Relaxed structures from a DFT study of these cases:
- Zn (P63/mmc)
- pseudomorphic Zn on monolayer WSe2

They can include metastable forms and reference structures, such as a clean host or a free molecule. Learned potentials proposed many of the starting structures, and made any amorphous part.

Whole layers (Se2WZn), relaxed in r2SCAN+rVV10:
4
Lattice="3.2994 0 0 1.6497 2.8574 0 0 0 25.3" pbc="T T F"
Se 1.65 1.429 1.92
W 3.299 0.476 3.586
Se 1.65 1.429 5.256
Zn 3.299 2.382 8.061

Whole layers (Se2WZn), relaxed in r2SCAN+rVV10:
4
Lattice="3.2994 0 0 1.6497 2.8574 0 0 0 25.3" pbc="T T F"
Se 1.447 0.836 1.758
W 4.746 2.741 3.422
Se 1.447 0.836 5.095
Zn 4.732 2.731 7.948

Whole layers (Se2WZn), relaxed in PBEsol:
4
Lattice="3.2707 0 0 1.6354 2.8325 0 0 0 25.0799" pbc="T T F"
Se 1.635 0.945 1.699
W 3.271 0.001 3.373
Se 1.635 0.945 5.055
Zn 3.271 1.887 7.701

Whole layers (Se2WZn), relaxed in rev-vdW-DF2:
4
Lattice="3.3045 0 0 1.6523 2.8618 0 0 0 25.3392" pbc="T T F"
Se 1.652 0.954 1.673
W 0 0 3.356
Se 1.652 0.954 5.041
Zn 3.304 1.909 7.935

Whole layers (Se2WZn2), relaxed in r2SCAN+rVV10:
5
Lattice="3.2994 0 0 1.6497 2.8574 0 0 0 25.3" pbc="T T F"
Se 1.65 1.128 1.781
W 3.299 0.176 3.445
Se 1.65 1.133 5.127
Zn 3.299 1.633 7.802
Zn 1.65 2.588 9.538

Whole layers (Se2WZn2), relaxed in r2SCAN+rVV10:
5
Lattice="3.2994 0 0 1.6497 2.8574 0 0 0 25.3" pbc="T T F"
Se 1.65 0.962 1.76
W 3.299 0.009 3.424
Se 1.65 0.962 5.105
Zn 3.299 1.887 7.817
Zn 1.65 0.934 9.588

Whole layers (Se2WZn2), relaxed in r2SCAN+rVV10:
5
Lattice="3.2994 0 0 1.6497 2.8574 0 0 0 25.3" pbc="T T F"
Se 0.824 1.237 1.826
W 2.474 0.285 3.492
Se 0.824 1.237 5.169
Zn 0.827 1.236 7.868
Zn 2.476 0.282 9.558

Whole layers (Se2WZn2), relaxed in r2SCAN+rVV10:
5
Lattice="3.2994 0 0 1.6497 2.8574 0 0 0 25.3" pbc="T T F"
Se 1.65 0.397 1.769
W 1.65 2.303 3.434
Se 1.65 0.403 5.115
Zn 3.299 0.834 7.825
Zn 3.299 2.73 9.586

Whole layers (Se2WZn2), relaxed in PBEsol:
5
Lattice="3.2707 0 0 1.6354 2.8325 0 0 0 25.0799" pbc="T T F"
Se 1.635 1.691 1.724
W 3.271 0.747 3.398
Se 1.635 1.692 5.083
Zn 1.635 1.711 7.786
Zn 3.271 2.656 9.541

Whole layers (Se2WZn2), relaxed in rev-vdW-DF2:
5
Lattice="3.3045 0 0 1.6523 2.8618 0 0 0 25.3392" pbc="T T F"
Se 1.644 1.736 1.642
W 3.296 0.782 3.325
Se 1.644 1.736 5.014
Zn 1.664 1.69 7.959
Zn 3.317 2.642 9.859

Whole layers (Se2WZn2), relaxed in r2SCAN+rVV10:
5
Lattice="3.2994 0 0 1.6497 2.8574 0 0 0 25.3" pbc="T T F"
Se 1.65 1.715 1.791
W 3.299 0.763 3.458
Se 1.65 1.715 5.135
Zn 1.65 1.714 7.824
Zn 3.299 2.666 9.522

Whole layers (Se2WZn3), relaxed in r2SCAN+rVV10:
6
Lattice="3.2994 0 0 1.6497 2.8574 0 0 0 25.3" pbc="T T F"
Se 1.65 1.71 1.83
W 3.299 0.758 3.497
Se 1.65 1.71 5.176
Zn 1.65 1.718 7.839
Zn 3.299 2.671 9.527
Zn 1.65 1.719 11.266

Whole layers (Se2WZn3), relaxed in r2SCAN+rVV10:
6
Lattice="3.2994 0 0 1.6497 2.8574 0 0 0 25.3" pbc="T T F"
Se 1.786 1.794 1.865
W 3.436 0.841 3.532
Se 1.787 1.794 5.211
Zn 1.788 1.794 7.869
Zn 3.437 2.747 9.563
Zn 3.438 0.842 11.316

Whole layers (Se2WZn3), relaxed in r2SCAN+rVV10:
6
Lattice="3.2994 0 0 1.6497 2.8574 0 0 0 25.3" pbc="T T F"
Se 0.687 1.156 1.908
W 2.337 0.204 3.576
Se 0.687 1.156 5.256
Zn 0.688 1.157 7.904
Zn 2.338 0.205 9.593
Zn 2.338 2.11 11.335

Whole layers (Se2WZn3), relaxed in r2SCAN+rVV10:
6
Lattice="3.2994 0 0 1.6497 2.8574 0 0 0 25.3" pbc="T T F"
Se 1.65 0.616 1.773
W 1.65 2.521 3.438
Se 1.65 0.621 5.12
Zn 3.299 0.624 7.892
Zn 3.299 2.508 9.612
Zn 3.299 0.602 11.36

Whole layers (Se2WZn3), relaxed in r2SCAN+rVV10:
6
Lattice="3.2994 0 0 1.6497 2.8574 0 0 0 25.3" pbc="T T F"
Se 1.65 0.597 1.78
W 1.65 2.503 3.446
Se 1.65 0.603 5.128
Zn 3.299 0.639 7.871
Zn 3.299 2.526 9.606
Zn 1.65 1.576 11.365

Whole layers (Se2WZn3), relaxed in PBEsol:
6
Lattice="3.2707 0 0 1.6354 2.8325 0 0 0 25.0799" pbc="T T F"
Se 0.812 1.228 1.791
W 2.447 0.283 3.466
Se 0.811 1.228 5.153
Zn 0.824 1.224 7.817
Zn 2.46 0.279 9.542
Zn 0.824 1.223 11.308

Whole layers (Se2WZn3), relaxed in rev-vdW-DF2:
6
Lattice="3.3045 0 0 1.6523 2.8618 0 0 0 25.3392" pbc="T T F"
Se 0.825 1.238 1.696
W 2.477 0.284 3.38
Se 0.825 1.238 5.072
Zn 0.828 1.238 7.924
Zn 2.48 0.284 9.751
Zn 0.828 1.238 11.631

Whole layers (Se2WZn3), relaxed in r2SCAN+rVV10:
6
Lattice="3.2994 0 0 1.6497 2.8574 0 0 0 25.3" pbc="T T F"
Se 0.825 1.236 1.875
W 2.475 0.284 3.542
Se 0.825 1.236 5.223
Zn 0.825 1.236 7.869
Zn 2.474 0.284 9.555
Zn 0.825 1.236 11.289
